Relaxed structures: I4/mcm Nb5Si3(110) on P212121 ZnO2H2(001)

2 cells of Nb5Si3(110) on 3 of ZnO2H2(001), with [001] along [010]; the film is strained by +0.8% and +0.1% in the plane and −0.1% along its normal. The learned potential PET-MAD placed the film on the substrate, for up to three pairs of terminations. DFT then relaxed up to 6 Å on each side of the interface, with the rest of the substrate held and the rest of the film rigid, and the same atoms of each slab alone.

The interface (60 H, 40 Nb, 60 O, 24 Si and 30 Zn atoms), relaxed in r2SCAN+rVV10:
214
Lattice="0 5.0583 0 -14.296 0 0 0 0 48" pbc="T T F"
O -10.182 2.112 7.326
O -5.417 2.112 7.326
O -0.651 2.112 7.326
H -14.039 2.001 7.648
H -9.274 2.001 7.648
H -4.508 2.001 7.648
H -10.668 3.343 8.009
H -5.903 3.343 8.009
H -1.137 3.343 8.009
Zn -11.169 0.792 8.133
Zn -6.404 0.792 8.133
Zn -1.639 0.792 8.133
O -11.047 4.066 8.646
O -6.281 4.066 8.646
O -1.516 4.066 8.646
O -12.685 1.563 9.054
O -7.92 1.563 9.054
O -3.155 1.563 9.054
H -13.114 0.875 9.614
H -8.348 0.875 9.614
H -3.583 0.875 9.614
H -9.708 4.263 9.644
H -4.942 4.263 9.644
H -0.177 4.263 9.644
Zn -12.271 3.237 9.937
Zn -7.505 3.237 9.937
Zn -2.74 3.237 9.937
O -13.756 4.454 10.301
O -8.991 4.454 10.301
O -4.226 4.454 10.301
O -11.376 3.112 11.674
O -6.611 3.112 11.674
O -1.846 3.112 11.674
Zn -9.874 4.324 12.037
Zn -5.109 4.324 12.037
Zn -0.343 4.324 12.037
H -10.743 1.645 12.262
H -5.978 1.645 12.262
H -1.213 1.645 12.262
H -12.092 3.228 12.352
H -7.327 3.228 12.352
H -2.562 3.228 12.352
O -10.393 0.943 12.865
O -5.628 0.943 12.865
O -0.863 0.943 12.865
O -13.433 3.472 13.335
O -8.668 3.472 13.335
O -3.903 3.472 13.335
H -11.734 0.699 13.848
H -6.969 0.699 13.848
H -2.203 0.699 13.848
H -13.081 4.183 13.933
H -8.315 4.183 13.933
H -3.55 4.183 13.933
Zn -13.952 1.797 14.164
Zn -9.187 1.797 14.164
Zn -4.421 1.797 14.164
O -12.457 0.576 14.521
O -7.691 0.576 14.521
O -2.926 0.576 14.521
O -10.074 1.953 15.899
O -5.309 1.953 15.899
O -0.543 1.953 15.899
Zn -11.569 0.732 16.256
Zn -6.804 0.732 16.256
Zn -2.039 0.732 16.256
H -10.698 3.404 16.488
H -5.933 3.404 16.488
H -1.167 3.404 16.488
H -14.117 1.83 16.572
H -9.351 1.83 16.572
H -4.586 1.83 16.572
O -11.051 4.115 17.085
O -6.285 4.115 17.085
O -1.52 4.115 17.085
O -12.776 1.586 17.555
O -8.011 1.586 17.555
O -3.245 1.586 17.555
H -9.71 4.359 18.068
H -4.945 4.359 18.068
H -0.179 4.359 18.068
H -13.128 0.875 18.153
H -8.363 0.875 18.153
H -3.598 0.875 18.153
Zn -12.257 3.261 18.384
Zn -7.492 3.261 18.384
Zn -2.727 3.261 18.384
O -13.752 4.482 18.741
O -8.987 4.482 18.741
O -4.222 4.482 18.741
O -11.37 3.106 20.119
O -6.605 3.106 20.119
O -1.839 3.106 20.119
Zn -9.875 4.326 20.477
Zn -5.109 4.326 20.477
Zn -0.344 4.326 20.477
H -10.746 1.654 20.708
H -5.981 1.654 20.708
H -1.215 1.654 20.708
H -12.092 3.228 20.793
H -7.327 3.228 20.793
H -2.562 3.228 20.793
O -10.393 0.943 21.305
O -5.628 0.943 21.305
O -0.863 0.943 21.305
O -13.433 3.472 21.775
O -8.668 3.472 21.775
O -3.903 3.472 21.775
H -6.989 0.762 22.214
H -11.705 0.669 22.318
H -2.176 0.709 22.309
H -8.344 4.235 22.322
H -13.07 4.164 22.382
H -3.539 4.173 22.37
Zn -13.902 1.774 22.609
Zn -9.246 1.839 22.574
Zn -4.429 1.793 22.638
O -7.761 0.641 22.824
O -12.402 0.56 23.015
O -2.886 0.592 22.996
H -7.19 3.203 23.932
O -10.027 2.023 24.325
O -5.239 1.246 24.414
O -0.386 1.856 24.411
H -4.708 0.438 24.533
Zn -7.089 0.489 24.625
Zn -11.404 0.695 24.713
Zn -1.946 0.704 24.697
H -10.175 3.567 24.806
O -6.902 3.615 24.752
H -14.007 1.44 25.011
H -9.319 1.837 24.99
H -1.196 3.457 25.338
O -10.267 4.34 25.416
H -5.396 3.76 25.497
H -13.749 3.091 25.721
O -1.542 4.21 25.855
O -12.779 0.925 26.067
O -8.175 1.16 26.085
O -3.032 1.544 26.081
O -4.76 4.189 26.127
H -8.817 0.437 26.212
H -7.629 3.616 26.193
H -12.938 5.022 26.238
O -13.35 3.452 26.527
Zn -5.044 1.43 26.558
H -2.707 1.063 26.88
Zn -3.045 3.327 27.002
Zn -10.555 3.524 27.129
O -7.629 3.683 27.193
Nb -12.859 1.921 28.019
Nb -0.408 4.226 28.026
Nb -7.465 1.76 28.131
Nb -5.686 4.199 28.14
Si -10.192 1.608 28.814
Si -2.972 4.618 28.994
Nb -4.536 1.775 29.239
Nb -8.657 4.197 29.167
Nb -1.562 1.91 29.254
Nb -11.618 4.326 29.369
Si -13.754 0.558 30.096
Si -6.617 0.47 30.206
Si -13.737 3.078 30.195
Si -6.596 2.999 30.272
Nb -11.63 1.81 31.139
Nb -8.731 1.751 31.123
Nb -4.476 4.281 31.164
Nb -1.542 4.329 31.174
Si -3.022 1.783 31.405
Si -10.1 4.295 31.408
Nb -5.569 1.737 32.287
Nb -0.441 1.774 32.254
Nb -7.599 4.29 32.297
Nb -12.706 4.354 32.266
Nb -10.159 0.512 33.723
Nb -3.012 0.51 33.723
Si -12.508 1.774 33.723
Si -7.813 1.776 33.724
Nb -10.16 3.039 33.723
Nb -3.011 3.042 33.723
Si -5.36 4.303 33.723
Si -0.665 4.306 33.724
Nb -5.566 1.778 35.172
Nb -0.459 1.774 35.172
Nb -12.714 4.307 35.172
Nb -7.607 4.303 35.172
Si -3.011 1.776 36.058
Si -10.159 4.305 36.058
Nb -11.647 1.777 36.246
Nb -8.672 1.773 36.247
Nb -4.499 4.306 36.246
Nb -1.524 4.302 36.247
Si -13.733 0.511 37.298
Si -6.585 0.511 37.297
Si -13.733 3.041 37.297
Si -6.585 3.04 37.298
Nb -4.444 1.776 38.207
Nb -1.578 1.773 38.208
Nb -11.591 4.305 38.207
Nb -8.726 4.302 38.208
Si -10.16 1.772 38.407
Si -3.013 4.302 38.407
Nb -12.697 1.775 39.439
Nb -7.626 1.773 39.436
Nb -5.549 4.305 39.439
Nb -0.478 4.303 39.436
Nb -10.16 0.521 40.663
Nb -3.015 0.498 40.661
Si -5.314 1.778 40.7
Si -0.713 1.774 40.703
Nb -10.163 3.027 40.661
Nb -3.012 3.05 40.663
Si -12.462 4.307 40.7
Si -7.861 4.303 40.703

The strained slab of I4/mcm Nb5Si3(110) alone (40 Nb and 24 Si atoms), relaxed in r2SCAN+rVV10:
64
Lattice="0 5.0583 0 -14.296 0 0 0 0 25.6" pbc="T T F"
Nb -12.859 1.811 6.548
Nb -7.469 1.81 6.548
Nb -5.711 4.34 6.548
Nb -0.321 4.34 6.548
Si -10.164 1.811 7.092
Si -3.016 4.34 7.092
Nb -4.513 1.811 7.567
Nb -1.52 1.811 7.567
Nb -11.66 4.34 7.567
Nb -8.668 4.34 7.567
Si -13.738 0.546 8.58
Si -6.59 0.546 8.581
Si -13.738 3.075 8.581
Si -6.59 3.075 8.58
Nb -11.6 1.811 9.458
Nb -8.729 1.811 9.458
Nb -4.452 4.34 9.458
Nb -1.581 4.34 9.458
Si -3.016 1.811 9.721
Si -10.164 4.34 9.721
Nb -5.571 1.811 10.626
Nb -0.462 1.811 10.626
Nb -12.719 4.34 10.626
Nb -7.61 4.34 10.626
Nb -10.164 0.548 12.058
Nb -3.016 0.545 12.058
Si -12.512 1.809 12.057
Si -7.817 1.812 12.058
Nb -10.164 3.075 12.058
Nb -3.016 3.077 12.058
Si -5.364 4.339 12.057
Si -0.669 4.341 12.058
Nb -5.57 1.813 13.507
Nb -0.464 1.809 13.507
Nb -12.718 4.342 13.507
Nb -7.612 4.338 13.507
Si -3.015 1.811 14.392
Si -10.163 4.34 14.392
Nb -11.651 1.813 14.581
Nb -8.676 1.808 14.582
Nb -4.503 4.342 14.581
Nb -1.528 4.337 14.582
Si -13.737 0.546 15.633
Si -6.59 0.547 15.632
Si -13.737 3.076 15.632
Si -6.59 3.075 15.633
Nb -4.448 1.811 16.542
Nb -1.582 1.808 16.543
Nb -11.596 4.34 16.542
Nb -8.73 4.337 16.543
Si -10.165 1.808 16.742
Si -3.017 4.337 16.742
Nb -12.702 1.811 17.773
Nb -7.63 1.809 17.771
Nb -5.554 4.34 17.773
Nb -0.482 4.338 17.771
Nb -3.019 0.533 18.996
Nb -10.165 0.556 18.997
Si -5.318 1.813 19.035
Si -0.717 1.809 19.038
Nb -10.167 3.062 18.996
Nb -3.017 3.085 18.997
Si -12.466 4.342 19.035
Si -7.865 4.338 19.038

The interface (60 H, 40 Nb, 60 O, 24 Si and 30 Zn atoms), relaxed in r2SCAN+rVV10:
214
Lattice="0 5.0583 0 -14.296 0 0 0 0 48" pbc="T T F"
O -10.182 2.112 6.885
O -5.417 2.112 6.885
O -0.651 2.112 6.885
H -14.039 2.001 7.207
H -9.274 2.001 7.207
H -4.508 2.001 7.207
H -10.668 3.343 7.567
H -5.903 3.343 7.567
H -1.137 3.343 7.567
Zn -11.169 0.792 7.691
Zn -6.404 0.792 7.691
Zn -1.639 0.792 7.691
O -11.047 4.066 8.205
O -6.281 4.066 8.205
O -1.516 4.066 8.205
O -12.685 1.563 8.612
O -7.92 1.563 8.612
O -3.155 1.563 8.612
H -13.114 0.875 9.172
H -8.348 0.875 9.172
H -3.583 0.875 9.172
H -9.708 4.263 9.203
H -4.942 4.263 9.203
H -0.177 4.263 9.203
Zn -12.271 3.237 9.496
Zn -7.505 3.237 9.496
Zn -2.74 3.237 9.496
O -13.756 4.454 9.86
O -8.991 4.454 9.86
O -4.226 4.454 9.86
O -11.376 3.112 11.233
O -6.611 3.112 11.233
O -1.846 3.112 11.233
Zn -9.874 4.324 11.596
Zn -5.109 4.324 11.596
Zn -0.343 4.324 11.596
H -10.743 1.645 11.821
H -5.978 1.645 11.821
H -1.213 1.645 11.821
H -12.092 3.228 11.911
H -7.327 3.228 11.911
H -2.562 3.228 11.911
O -10.393 0.943 12.424
O -5.628 0.943 12.424
O -0.863 0.943 12.424
O -13.433 3.472 12.894
O -8.668 3.472 12.894
O -3.903 3.472 12.894
H -11.734 0.699 13.407
H -6.969 0.699 13.407
H -2.203 0.699 13.407
H -13.081 4.183 13.492
H -8.315 4.183 13.492
H -3.55 4.183 13.492
Zn -13.952 1.797 13.723
Zn -9.187 1.797 13.723
Zn -4.421 1.797 13.723
O -12.457 0.576 14.08
O -7.691 0.576 14.08
O -2.926 0.576 14.08
O -10.074 1.953 15.458
O -5.309 1.953 15.458
O -0.543 1.953 15.458
Zn -11.569 0.732 15.815
Zn -6.804 0.732 15.815
Zn -2.039 0.732 15.815
H -10.698 3.404 16.046
H -5.933 3.404 16.046
H -1.167 3.404 16.046
H -14.117 1.83 16.131
H -9.351 1.83 16.131
H -4.586 1.83 16.131
O -11.051 4.115 16.644
O -6.285 4.115 16.644
O -1.52 4.115 16.644
O -12.776 1.586 17.114
O -8.011 1.586 17.114
O -3.245 1.586 17.114
H -9.71 4.359 17.627
H -4.945 4.359 17.627
H -0.179 4.359 17.627
H -13.128 0.875 17.712
H -8.363 0.875 17.712
H -3.598 0.875 17.712
Zn -12.257 3.261 17.943
Zn -7.492 3.261 17.943
Zn -2.727 3.261 17.943
O -13.752 4.482 18.3
O -8.987 4.482 18.3
O -4.222 4.482 18.3
O -11.37 3.106 19.678
O -6.605 3.106 19.678
O -1.839 3.106 19.678
Zn -9.875 4.326 20.035
Zn -5.109 4.326 20.035
Zn -0.344 4.326 20.035
H -10.746 1.654 20.266
H -5.981 1.654 20.266
H -1.215 1.654 20.266
H -12.092 3.228 20.351
H -7.327 3.228 20.351
H -2.562 3.228 20.351
O -10.393 0.943 20.864
O -5.628 0.943 20.864
O -0.863 0.943 20.864
O -13.433 3.472 21.334
O -8.668 3.472 21.334
O -3.903 3.472 21.334
H -2.277 0.725 21.823
H -11.773 0.757 21.754
H -13.089 4.188 21.922
H -3.573 4.194 21.924
H -8.322 4.139 21.972
H -6.935 0.652 22.061
Zn -13.995 1.828 22.146
Zn -9.116 1.754 22.142
Zn -4.496 1.831 22.206
O -12.482 0.652 22.436
O -2.977 0.594 22.511
O -7.667 0.553 22.716
O -10.001 1.969 23.884
O -5.422 2.044 23.931
O -0.585 1.963 23.869
Zn -11.554 0.857 24.116
Zn -1.997 0.647 24.181
H -10.777 3.37 24.24
Zn -6.837 0.812 24.512
H -14.147 1.766 24.51
H -4.651 1.955 24.543
H -9.339 1.928 24.614
H -1.009 3.456 24.564
O -11.402 4.034 24.632
H -6.05 3.553 24.895
O -1.4 4.133 25.177
O -3.243 1.617 25.357
O -12.91 1.372 25.453
O -6.3 4.253 25.54
H -11.147 4.153 25.62
H -13.11 0.479 25.814
O -8.006 1.829 25.764
H -3.545 0.898 25.943
H -8.361 1.195 26.41
Zn -2.341 2.982 26.424
H -4.771 4.379 26.416
H -0.216 4.368 26.566
O -13.595 4.32 26.923
O -3.891 4.472 26.876
Zn -7.32 3.299 27.006
O -10.888 4.606 26.966
Zn -12.914 2.283 27.144
Nb -10.793 0.832 28.544
Si -1.349 2.074 28.597
Nb -10.75 3.389 28.576
Si -13.238 4.643 28.621
Nb -3.684 0.766 28.666
Si -5.978 1.98 28.682
Nb -3.722 3.312 28.738
Si -8.418 4.702 28.704
Nb -13.309 2.075 29.821
Nb -8.3 2.105 29.897
Nb -6.169 4.612 29.98
Nb -1.185 4.62 29.973
Si -10.807 2.083 30.878
Si -3.679 4.624 30.96
Nb -2.198 2.097 31.129
Nb -12.226 4.615 31.123
Nb -9.403 4.623 31.131
Nb -5.118 2.076 31.17
Si -0.07 0.819 32.04
Si -0.064 3.352 32.039
Si -7.26 0.82 32.056
Si -7.257 3.354 32.061
Nb -12.28 2.083 33.094
Nb -9.342 2.091 33.091
Nb -5.159 4.614 33.11
Nb -2.157 4.611 33.094
Si -3.649 2.09 33.311
Si -10.823 4.613 33.314
Nb -6.216 2.088 34.178
Nb -1.109 2.084 34.179
Nb -13.364 4.617 34.178
Nb -8.257 4.613 34.179
Nb -10.81 0.822 35.627
Nb -3.663 0.82 35.627
Si -13.158 2.084 35.627
Si -8.463 2.086 35.628
Nb -10.81 3.349 35.627
Nb -3.662 3.351 35.627
Si -6.01 4.613 35.627
Si -1.315 4.615 35.628
Nb -6.195 2.085 37.034
Nb -1.129 2.083 37.034
Nb -13.343 4.614 37.034
Nb -8.277 4.612 37.034
Si -3.662 2.084 37.932
Si -10.81 4.613 37.932
Nb -12.254 2.085 38.194
Nb -9.363 2.083 38.193
Nb -5.106 4.614 38.194
Nb -2.215 4.612 38.193
Si -7.234 0.82 39.077
Si -0.088 0.82 39.08
Si -7.236 3.349 39.08
Si -0.086 3.349 39.077
Nb -5.167 2.086 40.097
Nb -2.155 2.085 40.099
Nb -12.315 4.615 40.097
Nb -9.303 4.614 40.099
Si -10.81 2.085 40.557
Si -3.663 4.614 40.557
Nb -13.528 2.084 41.122
Nb -8.094 2.078 41.123
Nb -6.38 4.613 41.122
Nb -0.945 4.607 41.123

The strained slab of I4/mcm Nb5Si3(110) alone (40 Nb and 24 Si atoms), relaxed in r2SCAN+rVV10:
64
Lattice="0 5.0583 0 -14.296 0 0 0 0 25.6" pbc="T T F"
Nb -3.652 0.82 6.585
Nb -10.8 0.854 6.585
Si -5.935 2.102 6.581
Si -1.37 2.101 6.581
Nb -10.8 3.348 6.585
Nb -3.652 3.383 6.585
Si -13.082 4.631 6.581
Si -8.518 4.63 6.581
Nb -13.319 2.102 7.792
Nb -8.281 2.101 7.793
Nb -6.171 4.631 7.792
Nb -1.133 4.63 7.793
Si -10.8 2.102 8.854
Si -3.652 4.631 8.854
Nb -5.07 2.102 9.075
Nb -2.234 2.101 9.075
Nb -12.218 4.631 9.075
Nb -9.382 4.63 9.075
Si -7.226 0.837 9.944
Si -0.078 0.837 9.943
Si -7.226 3.366 9.943
Si -0.078 3.366 9.944
Nb -12.299 2.102 10.999
Nb -9.301 2.101 10.999
Nb -5.151 4.631 10.999
Nb -2.153 4.63 10.999
Si -3.652 2.101 11.238
Si -10.8 4.63 11.238
Nb -6.205 2.104 12.085
Nb -1.099 2.099 12.085
Nb -13.353 4.633 12.085
Nb -8.246 4.629 12.085
Nb -10.799 0.838 13.534
Nb -3.652 0.835 13.534
Si -13.148 2.099 13.534
Si -8.453 2.102 13.534
Nb -10.8 3.365 13.534
Nb -3.651 3.367 13.534
Si -6 4.629 13.534
Si -1.305 4.631 13.534
Nb -6.184 2.1 14.941
Nb -1.118 2.099 14.941
Nb -13.332 4.63 14.941
Nb -8.266 4.628 14.941
Si -3.651 2.099 15.839
Si -10.799 4.628 15.839
Nb -12.243 2.101 16.101
Nb -9.352 2.098 16.1
Nb -5.096 4.63 16.101
Nb -2.204 4.627 16.1
Si -7.224 0.836 16.984
Si -0.077 0.836 16.986
Si -7.225 3.365 16.986
Si -0.076 3.365 16.984
Nb -5.156 2.102 18.003
Nb -2.144 2.1 18.006
Nb -12.304 4.631 18.003
Nb -9.292 4.629 18.006
Si -10.8 2.1 18.464
Si -3.652 4.629 18.464
Nb -13.518 2.1 19.029
Nb -8.083 2.093 19.03
Nb -6.37 4.629 19.029
Nb -0.935 4.622 19.03

The strained slab of I4/mcm Nb5Si3(110) alone (40 Nb and 24 Si atoms), relaxed in r2SCAN+rVV10:
64
Lattice="0 5.0583 0 -14.296 0 0 0 0 26.88" pbc="T T F"
Si -12.864 0.059 6.925
Si -5.716 0.059 6.925
Si -12.864 2.588 6.925
Si -5.716 2.589 6.925
Si -9.29 1.324 8.026
Nb -3.623 1.324 7.97
Nb -0.66 1.324 7.97
Nb -10.771 3.853 7.97
Nb -7.809 3.853 7.97
Si -2.142 3.853 8.026
Nb -11.819 1.324 8.995
Nb -6.761 1.324 8.994
Nb -13.909 3.853 8.994
Nb -4.671 3.853 8.995
Nb -9.29 0.054 10.434
Nb -2.142 0.065 10.434
Si -14.078 1.324 10.43
Si -4.501 1.325 10.43
Nb -9.29 2.594 10.434
Nb -2.142 2.583 10.434
Si -11.649 3.854 10.43
Si -6.93 3.853 10.43
Nb -11.845 1.325 11.887
Nb -6.734 1.324 11.887
Nb -13.882 3.853 11.887
Nb -4.697 3.854 11.887
Si -9.289 1.323 12.768
Si -2.141 3.853 12.768
Nb -3.607 1.324 12.968
Nb -0.677 1.322 12.968
Nb -10.754 3.853 12.968
Nb -7.825 3.851 12.968
Si -12.864 0.062 13.976
Si -5.716 0.063 13.977
Si -12.864 2.592 13.977
Si -5.716 2.592 13.976
Nb -10.755 1.324 14.984
Nb -7.825 1.322 14.986
Nb -3.607 3.853 14.984
Nb -0.677 3.851 14.986
Si -2.142 1.322 15.182
Si -9.29 3.851 15.182
Nb -13.884 1.324 16.078
Nb -4.699 1.327 16.079
Nb -11.847 3.856 16.079
Nb -6.736 3.853 16.078
Nb -9.292 0.055 17.511
Nb -2.142 0.059 17.514
Si -11.628 1.323 17.505
Si -6.955 1.319 17.505
Nb -9.29 2.588 17.514
Nb -2.144 2.584 17.511
Si -14.103 3.848 17.505
Si -4.48 3.853 17.505
Nb -13.915 1.323 18.883
Nb -4.664 1.322 18.882
Nb -11.812 3.852 18.882
Nb -6.767 3.852 18.883
Nb -10.672 1.322 19.895
Nb -7.908 1.323 19.894
Si -2.139 1.323 19.925
Si -9.287 3.853 19.925
Nb -3.524 3.851 19.895
Nb -0.76 3.853 19.894
